Relaxed structures: Pm-3m LuMg(100) on Fm-3m TiN(100)

5 cells of LuMg(100) on 8 of TiN(100), with [02-1] along [001]; the film is strained by +2.1% and +2.1% in the plane and −1.9% along its normal. The learned potential PET-MAD placed the film on the substrate, for up to three pairs of terminations. DFT then relaxed up to 6 Å on each side of the interface, with the rest of the substrate held and the rest of the film rigid, and the same atoms of each slab alone.

The interface (20 Lu, 20 Mg, 48 N and 48 Ti atoms), relaxed in r2SCAN+rVV10:
136
Lattice="5.9858 5.9858 0 -5.9858 5.9858 0 0 0 40.32" pbc="T T F"
N -2.991 2.993 7.324
N 0.001 2.993 7.324
N -5.984 5.985 7.324
N -2.992 5.985 7.324
N 0.001 5.985 7.324
N 2.994 5.985 7.324
N -2.992 8.978 7.324
N 0.001 8.978 7.324
Ti -1.496 4.487 7.507
Ti 1.496 4.487 7.507
Ti -4.489 7.48 7.507
Ti -1.496 7.48 7.507
Ti 1.496 7.48 7.507
Ti 4.489 7.48 7.507
Ti -1.496 10.473 7.507
Ti 1.496 10.473 7.507
Ti -0.002 2.991 9.508
Ti 2.991 2.991 9.508
N -1.497 4.488 9.488
N 1.496 4.488 9.488
Ti -2.995 5.984 9.508
Ti -0.002 5.984 9.508
Ti 2.991 5.984 9.508
Ti 5.984 5.984 9.508
N -4.49 7.481 9.488
N -1.497 7.481 9.488
N 1.496 7.481 9.488
N 4.489 7.481 9.488
Ti -0.002 8.977 9.508
Ti 2.991 8.977 9.508
N -1.497 10.473 9.488
N 1.496 10.473 9.488
Ti 1.494 1.496 11.588
N -0.001 2.992 11.617
N 2.992 2.992 11.617
Ti -1.499 4.489 11.588
Ti 1.494 4.489 11.588
Ti 4.487 4.489 11.588
N -2.993 5.984 11.617
N -0.001 5.984 11.617
N 2.992 5.984 11.617
N 5.985 5.984 11.617
Ti -1.499 7.482 11.588
Ti 1.494 7.482 11.588
Ti 4.487 7.482 11.588
N -0.001 8.977 11.617
N 2.992 8.977 11.617
Ti 1.494 10.475 11.588
N 1.496 1.495 13.67
Ti 0.026 2.995 13.74
Ti 2.977 3.008 13.723
N -1.5 4.482 13.702
N 1.493 4.492 13.673
N 4.488 4.49 13.68
Ti -3.004 5.993 13.742
Ti 0.005 5.971 13.742
Ti 2.991 5.951 13.744
N -1.495 7.484 13.692
N 1.495 7.491 13.712
N 4.479 7.482 13.702
N 1.503 10.465 13.707
Ti -0.001 11.97 13.734
Ti -2.99 2.993 13.759
Ti -0.019 9.001 13.752
N 0.001 2.973 15.834
N 2.986 2.998 15.798
Ti 1.451 4.523 15.76
N -5.981 5.982 15.827
N -2.982 5.985 15.826
N -0.008 5.995 15.839
N 2.982 5.987 15.843
Ti -4.483 7.44 15.762
Ti -1.463 7.477 15.834
Ti 1.524 10.443 15.844
Ti -1.476 10.494 15.778
Ti -1.51 4.475 15.853
Ti 1.496 7.508 15.867
Ti 4.461 7.484 15.85
N -0.004 8.987 15.863
N 3 8.966 15.881
Ti 0.101 2.91 17.836
Ti 2.934 3.059 17.758
Ti -5.963 5.992 17.812
Ti -2.978 6.023 17.823
Ti 0.003 5.988 17.843
Ti -2.948 2.952 17.934
Ti 2.95 5.891 17.865
N -4.447 7.476 17.949
Ti -0.074 9.059 17.907
N -1.452 4.467 18.041
N 1.466 4.469 17.954
N 4.456 4.508 17.982
N -1.534 7.525 18.002
N -4.47 4.51 18.074
N 4.507 7.428 18.063
N 1.472 7.479 18.067
Lu -1.999 7.742 20.188
Lu -0.946 4.409 20.257
Lu -4.301 4.856 20.326
Lu 4.537 6.864 20.294
Lu 1.257 7.427 20.341
Mg 2.27 4.779 21.809
Mg 1.018 1.717 21.985
Mg -0.503 9.766 22.138
Mg -2.727 2.883 22.362
Mg -1.627 6.183 22.616
Lu 4.45 6.306 23.873
Lu 0.923 7.422 23.927
Lu -0.219 3.833 24.005
Lu -4.137 5.13 23.977
Lu -2.753 8.714 24.067
Mg 0.85 1.493 25.761
Mg 2.047 5.084 25.761
Mg -1.544 6.281 25.761
Mg 3.244 8.676 25.761
Mg -0.347 9.873 25.761
Lu -0.347 3.887 27.581
Lu -3.938 5.084 27.581
Lu 4.442 6.281 27.581
Lu 0.85 7.479 27.581
Lu -2.741 8.676 27.581
Mg 0.85 1.49 29.36
Mg 2.047 5.082 29.36
Mg -1.544 6.279 29.36
Mg 3.245 8.673 29.36
Mg -0.347 9.87 29.36
Lu -0.347 3.884 31.173
Lu -3.938 5.082 31.173
Lu 4.442 6.279 31.173
Lu 0.851 7.476 31.173
Lu -2.741 8.673 31.173
Mg 0.849 1.486 33.018
Mg 2.046 5.077 33.018
Mg -1.546 6.275 33.018
Mg 3.243 8.669 33.018
Mg -0.348 9.866 33.018

The strained slab of Pm-3m LuMg(100) alone (20 Lu and 20 Mg atoms), relaxed in r2SCAN+rVV10:
40
Lattice="5.9858 5.9858 0 -5.9858 5.9858 0 0 0 25.92" pbc="T T F"
Lu -0.318 3.875 6.743
Lu -3.909 5.072 6.743
Lu 4.471 6.269 6.743
Lu 0.88 7.467 6.743
Lu -2.712 8.664 6.743
Mg 0.879 1.481 8.451
Mg 2.076 5.072 8.451
Mg -1.515 6.269 8.451
Mg 3.274 8.664 8.451
Mg -0.318 9.861 8.451
Lu -0.318 3.875 10.233
Lu -3.909 5.072 10.233
Lu 4.471 6.269 10.233
Lu 0.879 7.466 10.233
Lu -2.712 8.663 10.233
Mg 0.878 1.48 12.006
Mg 2.075 5.072 12.006
Mg -1.516 6.269 12.006
Mg 3.272 8.664 12.006
Mg -0.319 9.861 12.006
Lu -0.319 3.875 13.826
Lu -3.911 5.072 13.826
Lu 4.47 6.269 13.826
Lu 0.878 7.466 13.826
Lu -2.713 8.664 13.826
Mg 0.878 1.478 15.605
Mg 2.075 5.069 15.605
Mg -1.516 6.266 15.605
Mg 3.273 8.661 15.605
Mg -0.319 9.858 15.605
Lu -0.319 3.872 17.418
Lu -3.91 5.069 17.418
Lu 4.47 6.267 17.418
Lu 0.879 7.464 17.418
Lu -2.713 8.661 17.418
Mg 0.877 1.474 19.264
Mg 2.074 5.065 19.264
Mg -1.518 6.263 19.264
Mg 3.271 8.657 19.264
Mg -0.32 9.854 19.264

The interface (20 Lu, 20 Mg, 48 N and 48 Ti atoms), relaxed in r2SCAN+rVV10:
136
Lattice="5.9858 5.9858 0 -5.9858 5.9858 0 0 0 38.4" pbc="T T F"
N -2.991 2.993 6.505
N 0.001 2.993 6.505
N -5.984 5.985 6.505
N -2.992 5.985 6.505
N 0.001 5.985 6.505
N 2.994 5.985 6.505
N -2.992 8.978 6.505
N 0.001 8.978 6.505
Ti -1.496 4.487 6.687
Ti 1.496 4.487 6.687
Ti -4.489 7.48 6.687
Ti -1.496 7.48 6.687
Ti 1.496 7.48 6.687
Ti 4.489 7.48 6.687
Ti -1.496 10.473 6.687
Ti 1.496 10.473 6.687
Ti -0.002 2.991 8.688
Ti 2.991 2.991 8.688
N -1.497 4.488 8.668
N 1.496 4.488 8.668
Ti -2.995 5.984 8.688
Ti -0.002 5.984 8.688
Ti 2.991 5.984 8.688
Ti 5.984 5.984 8.688
N -4.49 7.481 8.668
N -1.497 7.481 8.668
N 1.496 7.481 8.668
N 4.489 7.481 8.668
Ti -0.002 8.977 8.688
Ti 2.991 8.977 8.688
N -1.497 10.473 8.668
N 1.496 10.473 8.668
Ti 1.494 1.496 10.768
N -0.001 2.992 10.798
N 2.992 2.992 10.798
Ti -1.499 4.489 10.768
Ti 1.494 4.489 10.768
Ti 4.487 4.489 10.768
N -2.993 5.984 10.798
N -0.001 5.984 10.798
N 2.992 5.984 10.798
N 5.985 5.984 10.798
Ti -1.499 7.482 10.768
Ti 1.494 7.482 10.768
Ti 4.487 7.482 10.768
N -0.001 8.977 10.798
N 2.992 8.977 10.798
Ti 1.494 10.475 10.768
N 1.494 1.496 12.871
Ti -2.992 2.992 12.911
Ti -0.015 2.979 12.921
Ti 2.999 2.999 12.919
N -4.49 4.49 12.856
N -1.494 4.496 12.881
N 1.489 4.491 12.884
N 4.486 4.488 12.859
Ti -3.006 5.977 12.919
Ti -0.001 5.985 12.929
Ti 3.013 5.986 12.916
Ti 5.973 5.976 12.904
N -1.495 7.477 12.88
N 1.492 7.475 12.878
N 4.487 7.479 12.86
Ti -0.001 8.997 12.915
Ti -1.514 1.526 14.963
Ti 1.503 1.535 15
N -0.01 2.987 15.037
N 2.987 2.987 15.024
Ti -4.459 4.473 14.953
Ti -1.476 4.499 15.014
Ti 1.47 4.476 15.023
N -2.999 5.994 15.013
N 0.005 5.991 15.05
N 2.992 5.977 15.023
N 5.979 5.981 14.993
Ti -1.489 7.476 15.021
Ti 1.494 7.466 15.013
N 0.012 8.977 15.018
N 2.991 8.978 15.022
Ti -1.527 10.434 14.953
Ti -2.993 3.004 17.047
Ti 5.926 5.929 16.968
Ti -3.056 5.976 17.015
Ti 3.059 5.961 17.036
Ti -2.968 8.999 17.046
Ti 0.06 9.052 17.026
N 1.47 1.472 17.138
Ti -0.066 2.932 17.072
N -4.494 4.503 17.101
Ti 0.026 6.018 17.102
N 4.481 7.459 17.119
N -1.487 10.466 17.122
N -1.521 4.516 17.194
N 1.488 4.463 17.187
N -1.483 7.51 17.185
N 1.538 7.48 17.187
Mg -4.748 7.113 19.202
Mg -1.298 7.959 19.335
Mg 1.401 4.193 19.389
Mg -1.785 4.801 19.38
Mg 2.025 7.423 19.357
Lu 3.922 4.982 21.13
Lu 1.45 10.013 21.05
Lu -0.903 2.513 21.247
Lu 0.189 6.205 21.513
Lu -3.23 7.439 21.631
Mg 2.654 7.458 23.023
Mg 1.473 3.868 23.095
Mg -2.146 4.884 23.096
Mg -5.74 6.178 23.111
Mg -0.833 8.722 23.095
Lu -0.92 2.63 24.879
Lu 3.868 5.024 24.879
Lu 0.277 6.221 24.879
Lu -3.315 7.418 24.879
Lu 1.474 9.812 24.879
Mg 1.474 3.827 26.699
Mg -2.117 5.024 26.699
Mg -5.709 6.221 26.699
Mg 2.671 7.418 26.699
Mg -0.92 8.615 26.699
Lu -0.922 2.63 28.489
Lu 3.867 5.024 28.489
Lu 0.275 6.222 28.489
Lu -3.316 7.419 28.489
Lu 1.472 9.813 28.489
Mg 1.477 3.828 30.276
Mg -2.115 5.025 30.276
Mg -5.706 6.223 30.276
Mg 2.674 7.42 30.276
Mg -0.918 8.617 30.276
Lu -0.915 2.628 32.051
Lu 3.873 5.023 32.051
Lu 0.282 6.22 32.051
Lu -3.31 7.417 32.051
Lu 1.479 9.811 32.051

The strained slab of Pm-3m LuMg(100) alone (20 Lu and 20 Mg atoms), relaxed in r2SCAN+rVV10:
40
Lattice="5.9858 5.9858 0 -5.9858 5.9858 0 0 0 25.92" pbc="T T F"
Mg 1.493 3.834 6.624
Mg -2.098 5.031 6.624
Mg -5.69 6.228 6.624
Mg 2.691 7.425 6.624
Mg -0.901 8.623 6.624
Lu -0.901 2.637 8.54
Lu 3.888 5.032 8.54
Lu 0.296 6.229 8.54
Lu -3.295 7.426 8.54
Lu 1.494 9.82 8.54
Mg 1.493 3.835 10.329
Mg -2.098 5.032 10.329
Mg -5.689 6.229 10.329
Mg 2.691 7.427 10.329
Mg -0.901 8.624 10.329
Lu -0.901 2.639 12.093
Lu 3.888 5.033 12.093
Lu 0.296 6.23 12.093
Lu -3.295 7.427 12.093
Lu 1.494 9.822 12.093
Mg 1.494 3.836 13.913
Mg -2.098 5.033 13.913
Mg -5.689 6.23 13.913
Mg 2.691 7.427 13.913
Mg -0.901 8.624 13.913
Lu -0.903 2.639 15.703
Lu 3.886 5.033 15.703
Lu 0.295 6.231 15.703
Lu -3.297 7.428 15.703
Lu 1.492 9.822 15.703
Mg 1.496 3.837 17.49
Mg -2.095 5.034 17.49
Mg -5.687 6.232 17.49
Mg 2.693 7.429 17.49
Mg -0.898 8.626 17.49
Lu -0.896 2.637 19.265
Lu 3.893 5.032 19.265
Lu 0.301 6.229 19.265
Lu -3.29 7.426 19.265
Lu 1.499 9.82 19.265
